Relaxed crystal structures

In8As7P (F-43m), relaxed in HSE06:
{"group": "F-43m", "cell": {"a": 12.165}, "sites": [["In", "16e", 0.1251, 0.1251, 0.1251], ["In", "16e", 0.6229, 0.6229, 0.6229], ["As", "4a", 0, 0, 0], ["As", "24g", -0.0003, 0.25, 0.25], ["P", "4b", 0.5, 0.5, 0.5]]}

Al8Sb7P (F-43m), relaxed in HSE06:
{"group": "F-43m", "cell": {"a": 12.164}, "sites": [["Al", "16e", 0.1255, 0.1255, 0.1255], ["Al", "16e", 0.6177, 0.6177, 0.6177], ["Sb", "4a", 0, 0, 0], ["Sb", "24g", -0.0008, 0.25, 0.25], ["P", "4b", 0.5, 0.5, 0.5]]}

Al8As7P (F-43m), relaxed in HSE06:
{"group": "F-43m", "cell": {"a": 11.309}, "sites": [["Al", "16e", 0.1252, 0.1252, 0.1252], ["Al", "16e", 0.6227, 0.6227, 0.6227], ["As", "4a", 0, 0, 0], ["As", "24g", -0.0003, 0.25, 0.25], ["P", "4b", 0.5, 0.5, 0.5]]}

Ga8Sb7P (F-43m), relaxed in HSE06:
{"group": "F-43m", "cell": {"a": 12.11}, "sites": [["Ga", "16e", 0.1254, 0.1254, 0.1254], ["Ga", "16e", 0.618, 0.618, 0.618], ["Sb", "4a", 0, 0, 0], ["Sb", "24g", -0.0003, 0.25, 0.25], ["P", "4b", 0.5, 0.5, 0.5]]}

Si (Fd-3m), relaxed in HSE06:
{"group": "Fd-3m", "origin": 1, "cell": {"a": 5.441}, "sites": [["Si", "8a", 0, 0, 0]]}
